Relaxed structures from a DFT study of N on O's site next to interstitial H in Al2O3 (R-3c)

They can include metastable forms and reference structures, such as a clean host or a free molecule. Learned potentials proposed many of the starting structures, and made any amorphous part.

A periodic cell (Al76HNO113), relaxed in DD-r2SCAN (32.2% exact exchange):
191
Lattice="4.7188 10.8976 -4.2966 7.0782 -9.5354 -4.2966 -11.797 -1.3622 -4.2966" pbc="T T T"
O -0.721 -1.474 -11.819
O 1.637 0.108 -11.821
O -0.914 1.36 -11.818
Al 0.001 -0.001 -10.985
Al 0.002 -2.727 -10.506
Al -2.358 1.358 -10.507
Al 2.362 1.36 -10.508
O -1.637 -5.34 -9.666
O -3.805 -4.087 -9.667
O 0.912 -4.088 -9.665
O -1.636 -2.838 -9.67
O 3.084 -2.836 -9.665
O -3.997 -1.256 -9.67
O 0.727 -1.256 -9.67
O 5.443 -1.248 -9.668
O -1.446 -0.008 -9.676
O 3.274 -0.001 -9.669
O -3.995 1.248 -9.669
O 0.728 1.248 -9.679
O 5.441 1.253 -9.668
O -1.636 2.834 -9.679
O 3.083 2.833 -9.669
O -3.806 4.084 -9.671
O 0.916 4.082 -9.672
O -1.641 5.341 -9.675
Al -0.002 -5.452 -8.829
Al -4.717 -5.448 -8.829
Al -2.359 -1.369 -8.837
Al 2.364 -1.363 -8.831
Al 7.079 -1.357 -8.831
Al -4.719 2.72 -8.831
Al 0 2.715 -8.838
Al 4.717 2.723 -8.83
Al -2.36 6.812 -8.828
Al -4.718 -8.175 -8.357
Al -2.359 -4.091 -8.356
Al 2.348 -4.085 -8.353
Al -4.725 -0.005 -8.36
Al 0.007 -0.012 -8.367
Al 4.721 0 -8.357
Al 9.439 -0.001 -8.36
Al -2.356 4.091 -8.39
Al 2.36 4.087 -8.357
Al -4.719 8.171 -8.356
O -0.711 1.455 -7.551
O -0.915 -9.538 -7.52
O -3.082 -8.286 -7.523
O -5.442 -6.701 -7.521
O -0.725 -6.702 -7.519
O -3.274 -5.451 -7.518
O 1.44 -5.448 -7.513
O -5.442 -4.197 -7.516
O -0.725 -4.199 -7.518
O 3.983 -4.182 -7.495
O -3.084 -2.624 -7.519
O 1.635 -2.614 -7.518
O 6.357 -2.609 -7.513
O -5.635 -1.364 -7.519
O -0.914 -1.371 -7.526
O 3.807 -1.361 -7.518
O 8.526 -1.36 -7.52
O -3.088 -0.133 -7.53
O 1.641 -0.114 -7.523
O 6.356 -0.108 -7.521
O -5.443 1.47 -7.522
O 3.998 1.471 -7.52
O 8.715 1.471 -7.522
O -3.266 2.711 -7.533
O 1.453 2.721 -7.521
O 6.163 2.725 -7.516
O -5.435 3.973 -7.514
O -0.714 3.988 -7.545
O 3.995 3.977 -7.518
O 8.712 3.975 -7.519
O -3.077 5.55 -7.517
O -7.798 5.559 -7.518
O 1.639 5.561 -7.52
O -5.63 6.808 -7.518
O -0.914 6.811 -7.517
O -3.083 8.06 -7.518
Al -7.079 -6.812 -6.694
Al -2.361 -6.815 -6.684
Al 2.349 -6.81 -6.671
Al -4.723 -2.728 -6.682
Al 0 -2.726 -6.682
Al 4.721 -2.714 -6.672
Al 9.44 -2.723 -6.682
Al -2.336 1.294 -6.699
Al -7.08 1.36 -6.683
Al 2.368 1.354 -6.685
Al 7.079 1.361 -6.685
Al -4.714 5.446 -6.677
Al 0.002 5.451 -6.681
Al 4.717 5.45 -6.68
Al -2.359 9.535 -6.683
Al 2.358 -9.531 -6.209
Al -4.718 -5.451 -6.207
Al -0.004 -5.447 -6.205
Al 4.712 -5.448 -6.163
Al -7.081 -1.364 -6.207
Al -2.364 -1.387 -6.208
Al 2.356 -1.363 -6.206
Al 7.079 -1.363 -6.208
Al -9.439 2.725 -6.207
Al -4.723 2.717 -6.202
Al 0.045 2.73 -6.212
Al 4.72 2.725 -6.206
Al -2.356 6.812 -6.203
Al 2.361 6.816 -6.206
Al 7.077 6.812 -6.204
H -2.157 3.182 -6.117
O 3.076 -8.062 -5.364
O 0.909 -6.809 -5.366
O 5.632 -6.812 -5.361
O -1.638 -5.561 -5.37
O 3.074 -5.554 -5.351
O 7.802 -5.559 -5.367
O -8.716 -3.977 -5.368
O -3.998 -3.981 -5.368
O 0.721 -3.975 -5.369
O 5.437 -3.971 -5.355
O -6.168 -2.726 -5.37
O -1.446 -2.734 -5.37
O 3.27 -2.719 -5.364
O -8.717 -1.474 -5.372
O -4 -1.481 -5.372
O 0.719 -1.472 -5.371
O 5.442 -1.47 -5.368
O -6.362 0.107 -5.37
O -1.643 0.084 -5.382
O 3.085 0.108 -5.372
O -3.829 1.344 -5.38
O -8.527 1.361 -5.373
O 0.925 1.354 -5.376
O 5.632 1.361 -5.371
O -6.359 2.613 -5.37
O 3.085 2.614 -5.371
N -1.645 2.673 -5.411
O -3.995 4.198 -5.355
O 0.746 4.217 -5.376
O 5.443 4.197 -5.369
O -1.443 5.469 -5.351
O 3.279 5.454 -5.369
O 0.727 6.71 -5.37
O 5.444 6.702 -5.366
O 3.084 8.287 -5.372
O 0.914 9.539 -5.374
Al 4.715 -8.176 -4.535
Al -2.361 -4.09 -4.531
Al 2.353 -4.08 -4.528
Al -9.441 -0.002 -4.538
Al -4.725 -0.008 -4.534
Al -0.011 0.005 -4.541
Al 4.717 0 -4.533
Al 2.368 4.092 -4.534
Al 4.719 8.174 -4.535
Al -2.359 4.139 -4.435
Al 2.355 -6.809 -4.052
Al -4.719 -2.727 -4.059
Al -0.003 -2.721 -4.058
Al 4.717 -2.722 -4.052
Al -7.081 1.361 -4.059
Al -2.388 1.396 -4.082
Al 2.356 1.363 -4.061
Al 0.01 5.458 -4.057
Al 4.724 5.45 -4.056
O 1.633 -5.336 -3.216
O -0.913 -4.084 -3.22
O 3.801 -4.084 -3.219
O -3.082 -2.832 -3.224
O 1.633 -2.832 -3.22
O -5.443 -1.253 -3.224
O 3.993 -1.251 -3.22
O -0.726 -1.247 -3.225
O -3.278 0.009 -3.228
O 1.44 0.003 -3.223
O -5.448 1.254 -3.219
O -0.736 1.268 -3.245
O 3.993 1.251 -3.223
O -3.095 2.849 -3.182
O 1.633 2.838 -3.226
O -0.911 4.118 -3.183
O 3.807 4.087 -3.222
O 1.642 5.342 -3.22
Al -2.364 -1.353 -2.392
Al 2.354 -1.359 -2.385
Al -0.005 2.729 -2.389
Al -0.004 0.002 -1.918
O 0.912 -1.361 -1.076
O -1.638 -0.106 -1.079
O 0.719 1.473 -1.081

A periodic cell (Al76HNO113, charge -2), relaxed in DD-r2SCAN (32.2% exact exchange):
191
Lattice="4.7188 10.8976 -4.2966 7.0782 -9.5354 -4.2966 -11.797 -1.3622 -4.2966" pbc="T T T"
O -0.728 -1.472 -11.82
O 1.639 0.106 -11.831
O -0.914 1.357 -11.811
Al 0.013 -0.013 -10.953
Al 0.01 -2.72 -10.51
Al 2.362 1.338 -10.494
Al -2.344 1.359 -10.499
O -1.638 -5.342 -9.667
O -3.799 -4.088 -9.668
O 0.907 -4.103 -9.689
O -1.637 -2.841 -9.673
O 3.074 -2.836 -9.662
O 0.716 -1.269 -9.687
O 5.459 -1.255 -9.686
O -3.983 -1.249 -9.673
O -1.445 0.003 -9.666
O 3.297 -0.009 -9.68
O -3.98 1.262 -9.664
O 0.72 1.261 -9.685
O 5.452 1.253 -9.671
O -1.636 2.84 -9.667
O 3.081 2.828 -9.667
O -3.806 4.087 -9.668
O 0.909 4.084 -9.668
O -1.638 5.339 -9.669
Al -4.706 -5.454 -8.83
Al 0 -5.448 -8.832
Al -2.345 -1.357 -8.834
Al 7.075 -1.362 -8.83
Al -4.719 2.73 -8.832
Al 0.003 2.711 -8.826
Al 4.723 2.717 -8.829
Al -2.371 6.816 -8.838
Al 2.341 -1.347 -8.706
Al -4.722 8.174 -8.451
Al -2.362 -4.085 -8.355
Al 2.362 -4.092 -8.358
Al -4.699 0.014 -8.356
Al 4.706 -0.009 -8.351
Al 9.44 0.002 -8.353
Al -2.358 4.089 -8.355
Al 2.359 4.081 -8.352
Al -4.716 -8.179 -8.348
Al 0.054 -0.018 -8.291
O -0.91 -9.534 -7.519
O -3.079 -8.284 -7.518
O -5.44 -6.707 -7.513
O -0.726 -6.707 -7.518
O -3.268 -5.456 -7.519
O 1.442 -5.469 -7.528
O -5.428 -4.209 -7.52
O -0.731 -4.209 -7.523
O 4.014 -4.226 -7.537
O 1.625 -2.701 -7.514
O -3.101 -2.622 -7.526
O 6.369 -2.62 -7.518
O -0.958 -1.388 -7.533
O 3.88 -1.39 -7.532
O 8.527 -1.361 -7.52
O -5.595 -1.333 -7.511
O -3.081 -0.103 -7.516
O 6.364 -0.108 -7.522
O -5.437 1.482 -7.516
O -0.738 1.489 -7.519
O 4.033 1.505 -7.533
O 8.715 1.474 -7.519
O -3.274 2.728 -7.519
O 1.44 2.747 -7.514
O 6.18 2.728 -7.518
O -5.438 3.98 -7.521
O -0.728 3.983 -7.518
O 4 3.987 -7.525
O 8.721 3.975 -7.519
O -7.805 5.561 -7.521
O -3.084 5.556 -7.519
O 1.625 5.556 -7.52
O -5.632 6.81 -7.546
O -0.918 6.807 -7.52
O -3.086 8.06 -7.54
N 1.647 -0.159 -7.442
Al -7.083 -6.809 -6.682
Al -2.361 -6.824 -6.677
Al 2.357 -6.814 -6.681
Al -4.725 -2.723 -6.683
Al 0.009 -2.721 -6.705
Al 4.708 -2.731 -6.7
Al 9.442 -2.719 -6.68
Al 2.366 1.33 -6.728
Al -7.075 1.367 -6.677
Al -2.357 1.365 -6.682
Al 7.082 1.365 -6.681
Al 4.723 5.449 -6.684
Al -4.722 5.467 -6.682
Al -0.011 5.45 -6.68
Al -2.371 9.526 -6.68
Al 2.355 -9.54 -6.208
Al -4.722 -5.454 -6.209
Al -0.005 -5.454 -6.211
Al 4.72 -5.448 -6.209
Al -7.083 -1.364 -6.188
Al -2.357 -1.374 -6.209
Al 7.079 -1.362 -6.209
Al -9.437 2.724 -6.207
Al -4.72 2.731 -6.211
Al 0.009 2.72 -6.205
Al 4.712 2.723 -6.205
Al -2.379 6.819 -6.205
Al 2.356 6.812 -6.209
Al 7.069 6.819 -6.199
Al 2.318 -1.278 -5.995
O 3.085 -8.07 -5.371
O 0.912 -6.821 -5.377
O 5.628 -6.805 -5.364
O -1.644 -5.572 -5.371
O 3.081 -5.576 -5.373
O 7.806 -5.557 -5.367
O -8.704 -3.984 -5.394
O -4.008 -3.987 -5.368
O 0.706 -4 -5.367
O 5.476 -3.994 -5.376
O -1.502 -2.765 -5.373
O 3.329 -2.824 -5.427
O -6.146 -2.719 -5.354
O -8.715 -1.456 -5.387
O -3.992 -1.473 -5.366
O 0.546 -1.503 -5.383
O 5.463 -1.472 -5.362
O -6.35 0.114 -5.363
O -1.658 0.119 -5.368
O 3.203 0.263 -5.382
O -8.523 1.367 -5.365
O -3.815 1.367 -5.369
O 5.666 1.382 -5.364
O -6.356 2.613 -5.371
O -1.643 2.621 -5.373
O 3.082 2.675 -5.372
O -3.996 4.192 -5.374
O 0.715 4.209 -5.368
O 5.441 4.194 -5.367
O -1.449 5.454 -5.372
O 3.269 5.459 -5.368
O 0.723 6.703 -5.371
O 5.433 6.683 -5.358
O 3.077 8.282 -5.37
O 0.915 9.535 -5.369
O 0.904 1.394 -5.327
Al 4.722 -8.172 -4.529
Al -2.381 -4.105 -4.534
Al 2.351 -4.099 -4.539
Al -9.439 -0.008 -4.534
Al -4.719 -0.004 -4.533
Al -0.022 0.019 -4.524
Al 4.762 0.017 -4.515
Al -2.36 4.088 -4.537
Al 2.356 4.107 -4.534
Al 4.724 8.181 -4.543
H 2.347 -1.334 -4.32
Al 2.364 -6.82 -4.059
Al -4.726 -2.727 -4.056
Al -0.043 -2.737 -4.076
Al 4.736 -2.736 -4.082
Al -7.08 1.358 -4.056
Al -2.375 1.367 -4.06
Al 2.374 1.401 -4.082
Al -0.001 5.449 -4.058
Al 4.721 5.455 -4.058
O 1.641 -5.376 -3.218
O -0.937 -4.099 -3.22
O 3.805 -4.09 -3.229
O 1.557 -2.95 -3.179
O -3.096 -2.836 -3.213
O -5.445 -1.251 -3.222
O 4.138 -1.255 -3.17
O -0.739 -1.249 -3.212
O -3.282 -0.002 -3.221
O 1.376 0.138 -3.161
O -5.442 1.251 -3.222
O -0.77 1.269 -3.207
O 4.008 1.267 -3.204
O -3.09 2.83 -3.222
O 1.642 2.863 -3.213
O -0.907 4.08 -3.225
O 3.812 4.099 -3.212
O 1.638 5.351 -3.223
Al 2.354 -1.354 -2.69
Al -2.363 -1.361 -2.382
Al 0 2.72 -2.385
Al 0.003 0.006 -1.893
O 0.899 -1.368 -1.095
O -1.643 -0.108 -1.067
O 0.707 1.491 -1.053

A periodic cell (Al76HNO113, charge +1, net moment 1 μB), relaxed in r2SCAN:
191
Lattice="4.7594 10.9914 -4.332 7.1392 -9.6175 -4.332 -11.8986 -1.3739 -4.332" pbc="T T T"
O -0.735 -1.492 -11.927
O 1.649 0.11 -11.927
O -0.924 1.372 -11.92
Al -0.004 -0.009 -11.116
Al -0.014 -2.767 -10.607
Al -2.388 1.378 -10.599
Al 2.376 1.39 -10.64
O -3.846 -4.122 -9.75
O -1.659 -2.864 -9.754
O 3.128 -2.899 -9.77
O -4.044 -1.267 -9.751
O 0.719 -1.274 -9.773
O -1.479 -0.017 -9.767
O 0.721 1.263 -9.769
O -1.655 -5.383 -9.742
O 0.925 -4.122 -9.744
O 5.466 -1.262 -9.742
O 3.259 -0.007 -9.741
O -4.029 1.262 -9.746
O 5.471 1.259 -9.744
O 3.104 2.85 -9.744
O -1.647 2.851 -9.747
O -3.832 4.12 -9.749
O 0.927 4.119 -9.743
O -1.645 5.38 -9.748
Al 2.377 -1.481 -8.999
Al -4.763 -5.495 -8.905
Al -0.006 -5.497 -8.905
Al -2.413 -1.398 -8.913
Al 7.132 -1.372 -8.91
Al -4.751 2.75 -8.903
Al 0.002 2.751 -8.907
Al 4.758 2.758 -8.902
Al -2.377 6.863 -8.914
Al -0.106 -0.029 -8.493
Al -4.763 -8.24 -8.425
Al 2.377 -4.151 -8.426
Al -2.382 -4.128 -8.422
Al -4.76 0.007 -8.419
Al 4.762 0.019 -8.421
Al 9.509 -0.003 -8.43
H 2.127 0.545 -8.38
Al -2.375 4.116 -8.426
Al 2.386 4.129 -8.422
Al -4.759 8.236 -8.43
O -0.924 -9.624 -7.581
O -3.108 -8.352 -7.587
O -5.488 -6.759 -7.58
O -0.729 -6.759 -7.578
O -3.303 -5.497 -7.579
O 1.456 -5.495 -7.576
O -5.489 -4.233 -7.582
O -0.728 -4.231 -7.583
O 4.021 -4.222 -7.583
O -3.113 -2.641 -7.584
O 1.649 -2.598 -7.601
O 6.389 -2.631 -7.587
O -5.678 -1.374 -7.579
O -0.934 -1.385 -7.594
O 8.586 -1.375 -7.584
O 3.778 -1.333 -7.591
O -3.108 -0.115 -7.584
O 6.4 -0.11 -7.582
N 1.643 0.056 -7.619
O -5.486 1.488 -7.576
O -0.725 1.474 -7.59
O 4.037 1.499 -7.557
O 8.786 1.484 -7.586
O -3.296 2.745 -7.581
O 1.473 2.752 -7.557
O 6.223 2.751 -7.579
O -5.485 4.008 -7.581
O -0.721 4.001 -7.581
O 4.034 4.015 -7.576
O 8.791 4.011 -7.582
O -7.872 5.605 -7.582
O -3.102 5.601 -7.59
O 1.654 5.608 -7.58
O -5.68 6.864 -7.582
O -0.919 6.867 -7.581
O -3.112 8.129 -7.577
Al -4.755 5.482 -6.755
Al -2.373 9.613 -6.751
Al -7.137 -6.869 -6.742
Al -2.378 -6.864 -6.74
Al 2.379 -6.873 -6.736
Al -4.76 -2.751 -6.738
Al 4.755 -2.754 -6.729
Al -0.004 -2.744 -6.745
Al 9.509 -2.747 -6.741
Al -7.134 1.384 -6.73
Al -2.384 1.37 -6.734
Al 7.142 1.371 -6.739
Al 0.008 5.492 -6.74
Al 4.759 5.506 -6.739
Al 2.445 1.477 -6.59
Al 2.376 -9.617 -6.255
Al -4.756 -5.497 -6.256
Al 0.001 -5.492 -6.255
Al 4.757 -5.497 -6.254
Al -2.384 -1.373 -6.256
Al 7.13 -1.377 -6.261
Al -4.758 2.742 -6.253
Al -2.36 6.857 -6.276
Al 2.377 6.872 -6.257
Al 7.141 6.866 -6.255
Al -7.133 -1.373 -6.245
Al 2.405 -1.372 -6.202
Al -9.521 2.751 -6.244
Al -0.003 2.754 -6.249
Al 4.799 2.77 -6.248
O 3.104 -8.132 -5.415
O 0.92 -6.866 -5.412
O 5.679 -6.87 -5.417
O -1.648 -5.606 -5.414
O 3.108 -5.605 -5.415
O 7.864 -5.605 -5.412
O -8.788 -4.013 -5.417
O -4.028 -4.011 -5.416
O 0.736 -3.995 -5.426
O 5.483 -4.009 -5.415
O -6.216 -2.75 -5.412
O -1.45 -2.741 -5.419
O 3.303 -2.749 -5.415
O -8.788 -1.489 -5.415
O -4.03 -1.486 -5.415
O 0.74 -1.456 -5.439
O 5.474 -1.481 -5.424
O -6.407 0.112 -5.406
O -1.645 0.113 -5.421
O 3.118 0.126 -5.374
O -8.596 1.376 -5.41
O -3.835 1.371 -5.413
O 0.935 1.4 -5.381
O 5.685 1.38 -5.406
O -6.408 2.638 -5.409
O -1.648 2.633 -5.417
O 3.146 2.665 -5.37
O -4.03 4.223 -5.413
O 0.735 4.233 -5.411
O 5.5 4.245 -5.411
O -1.455 5.489 -5.419
O 3.304 5.502 -5.413
O 0.723 6.76 -5.416
O 5.49 6.762 -5.417
O 3.104 8.356 -5.421
O 0.913 9.617 -5.417
Al 4.756 -8.245 -4.581
Al -2.377 -4.118 -4.575
Al 2.378 -4.126 -4.569
Al -9.52 -0.002 -4.594
Al -4.757 -0.001 -4.571
Al -0.002 0.009 -4.567
Al 4.775 0.005 -4.555
Al -2.378 4.118 -4.576
Al 2.381 4.144 -4.554
Al 4.755 8.243 -4.584
Al 2.382 -6.867 -4.089
Al -4.756 -2.75 -4.092
Al -0.001 -2.746 -4.091
Al 4.762 -2.749 -4.08
Al -7.137 1.374 -4.086
Al -2.382 1.374 -4.087
Al -0.007 5.498 -4.091
Al 4.763 5.497 -4.089
Al 2.386 1.376 -4.016
O 1.65 -5.381 -3.251
O -0.92 -4.118 -3.254
O -3.108 -2.859 -3.252
O 1.652 -2.854 -3.258
O -0.726 -1.26 -3.256
O -3.302 0 -3.25
O 3.837 -4.121 -3.249
O -5.487 -1.266 -3.246
O 4.034 -1.263 -3.245
O 1.457 -0.002 -3.236
O -5.49 1.261 -3.242
O -0.73 1.265 -3.249
O 4.039 1.266 -3.225
O -3.111 2.863 -3.249
O 1.652 2.867 -3.232
O -0.927 4.126 -3.249
O 3.839 4.133 -3.237
O 1.643 5.388 -3.247
Al -2.381 -1.374 -2.413
Al 2.383 -1.38 -2.405
Al -0.007 2.752 -2.405
Al -0.003 -0.002 -1.921
O 0.922 -1.377 -1.084
O -1.655 -0.113 -1.088
O 0.726 1.485 -1.085

A periodic cell (Al76HNO113), relaxed in r2SCAN:
191
Lattice="4.7594 10.9914 -4.332 7.1392 -9.6175 -4.332 -11.8986 -1.3739 -4.332" pbc="T T T"
O -0.727 -1.486 -11.916
O 1.651 0.109 -11.918
O -0.922 1.372 -11.916
Al 0.001 -0.001 -11.078
Al 0.002 -2.75 -10.59
Al -2.379 1.37 -10.591
Al 2.382 1.372 -10.593
O -1.458 -0.008 -9.756
O 0.734 1.258 -9.758
O -1.65 2.859 -9.758
O 0.924 4.117 -9.751
O -1.655 5.387 -9.755
O -1.651 -5.386 -9.745
O -3.838 -4.123 -9.746
O 0.92 -4.123 -9.744
O -1.65 -2.863 -9.749
O 3.11 -2.861 -9.745
O -4.032 -1.266 -9.75
O 0.733 -1.266 -9.75
O 5.49 -1.258 -9.747
O 3.303 -0.001 -9.749
O -4.03 1.259 -9.749
O 5.488 1.264 -9.747
O 3.109 2.857 -9.748
O -3.838 4.119 -9.75
Al -4.758 -5.495 -8.903
Al -0.002 -5.498 -8.903
Al -2.38 -1.381 -8.912
Al 2.384 -1.375 -8.906
Al 7.14 -1.368 -8.906
Al -4.759 2.743 -8.906
Al 0 2.738 -8.912
Al 4.758 2.747 -8.905
Al -2.381 6.871 -8.903
Al -2.376 4.126 -8.456
Al -4.759 -8.245 -8.423
Al -2.38 -4.127 -8.422
Al 2.368 -4.121 -8.42
Al -4.765 -0.005 -8.427
Al 0.007 -0.012 -8.434
Al 4.761 0 -8.424
Al 9.521 -0.001 -8.426
Al 2.38 4.122 -8.424
Al -4.76 8.241 -8.422
O -0.923 -9.62 -7.582
O -3.109 -8.358 -7.585
O -5.489 -6.759 -7.582
O -0.732 -6.76 -7.58
O -3.302 -5.498 -7.58
O 1.453 -5.495 -7.575
O -5.489 -4.234 -7.578
O -0.731 -4.235 -7.58
O 4.018 -4.219 -7.557
O -3.111 -2.646 -7.58
O 1.649 -2.637 -7.58
O 6.412 -2.631 -7.574
O -5.684 -1.376 -7.581
O -0.922 -1.383 -7.588
O 3.84 -1.373 -7.58
O 8.599 -1.372 -7.582
O -3.114 -0.134 -7.593
O 1.655 -0.116 -7.585
O 6.411 -0.109 -7.583
O -5.49 1.482 -7.584
O -0.717 1.467 -7.614
O 4.033 1.484 -7.582
O 8.79 1.484 -7.584
O -3.293 2.734 -7.594
O 1.465 2.745 -7.582
O 6.216 2.748 -7.578
O -5.482 4.007 -7.576
O -0.72 4.022 -7.607
O 4.03 4.011 -7.579
O 8.788 4.009 -7.581
O -7.865 5.607 -7.58
O -3.104 5.598 -7.579
O 1.653 5.61 -7.582
O -5.678 6.867 -7.579
O -0.922 6.87 -7.579
O -3.109 8.129 -7.58
Al -7.14 -6.871 -6.751
Al -2.355 1.304 -6.756
Al -2.381 -6.873 -6.74
Al 2.369 -6.868 -6.728
Al -4.764 -2.751 -6.739
Al 0 -2.75 -6.74
Al 4.761 -2.737 -6.729
Al 9.522 -2.746 -6.739
Al -7.141 1.371 -6.74
Al 2.388 1.366 -6.742
Al 7.14 1.373 -6.742
Al -4.754 5.493 -6.734
Al 0.002 5.498 -6.738
Al 4.757 5.497 -6.737
Al -2.38 9.617 -6.74
Al 2.379 -9.613 -6.258
Al -4.758 -5.498 -6.255
Al -0.004 -5.494 -6.254
Al -7.142 -1.376 -6.256
Al -2.384 -1.4 -6.257
Al 2.377 -1.375 -6.255
Al 7.14 -1.375 -6.257
Al -9.521 2.748 -6.255
Al -4.764 2.741 -6.251
Al 4.76 2.749 -6.255
Al 0.044 2.754 -6.26
Al -2.376 6.871 -6.251
Al 2.382 6.875 -6.255
Al 7.138 6.87 -6.253
Al 4.753 -5.495 -6.212
H -2.179 3.203 -6.168
N -1.659 2.695 -5.455
O 3.102 -8.131 -5.408
O 0.917 -6.867 -5.41
O 5.681 -6.871 -5.405
O -1.652 -5.609 -5.414
O 3.1 -5.602 -5.395
O 7.869 -5.607 -5.411
O -8.791 -4.011 -5.412
O -4.032 -4.015 -5.412
O 0.727 -4.009 -5.413
O 5.484 -4.005 -5.399
O -1.459 -2.757 -5.414
O -6.221 -2.75 -5.414
O 3.299 -2.743 -5.408
O -8.792 -1.486 -5.416
O -4.035 -1.493 -5.417
O 0.725 -1.485 -5.416
O 5.489 -1.483 -5.412
O -6.417 0.108 -5.414
O -1.657 0.085 -5.427
O 3.111 0.109 -5.416
O -8.6 1.373 -5.417
O -3.863 1.355 -5.424
O 0.933 1.367 -5.42
O 5.68 1.372 -5.415
O -6.414 2.635 -5.414
O 3.111 2.637 -5.415
O -4.029 4.234 -5.399
O 5.49 4.233 -5.413
O 0.752 4.253 -5.42
O -1.455 5.517 -5.395
O 3.308 5.501 -5.414
O 0.733 6.768 -5.414
O 5.491 6.759 -5.41
O 3.11 8.359 -5.416
O 0.922 9.622 -5.418
Al 4.755 -8.246 -4.574
Al -2.382 -4.126 -4.57
Al 2.373 -4.115 -4.567
Al -9.522 -0.002 -4.578
Al -4.766 -0.008 -4.573
Al -0.011 0.004 -4.58
Al 4.757 0 -4.573
Al 2.389 4.127 -4.573
Al 4.76 8.245 -4.575
Al -2.378 4.174 -4.474
Al 2.375 -6.867 -4.083
Al -4.76 -2.75 -4.09
Al -0.003 -2.745 -4.09
Al 4.758 -2.746 -4.083
Al -7.142 1.372 -4.09
Al -2.409 1.41 -4.115
Al 2.377 1.375 -4.092
Al 0.011 5.505 -4.088
Al 4.765 5.497 -4.087
O -3.109 -2.856 -3.25
O -5.49 -1.264 -3.25
O -0.733 -1.257 -3.252
O -3.306 0.01 -3.255
O -0.742 1.28 -3.273
O 4.027 1.262 -3.25
O 1.647 2.863 -3.252
O 1.647 -5.382 -3.242
O -0.921 -4.119 -3.247
O 3.834 -4.119 -3.245
O 1.647 -2.857 -3.247
O 4.027 -1.262 -3.246
O 1.452 0.003 -3.25
O -5.495 1.264 -3.245
O -3.122 2.874 -3.208
O 3.84 4.122 -3.249
O -0.919 4.153 -3.21
O 1.657 5.389 -3.246
Al -2.384 -1.364 -2.414
Al 2.375 -1.371 -2.407
Al -0.005 2.752 -2.411
Al -0.004 0.002 -1.931
O 0.92 -1.373 -1.085
O -1.652 -0.107 -1.089
O 0.725 1.486 -1.09
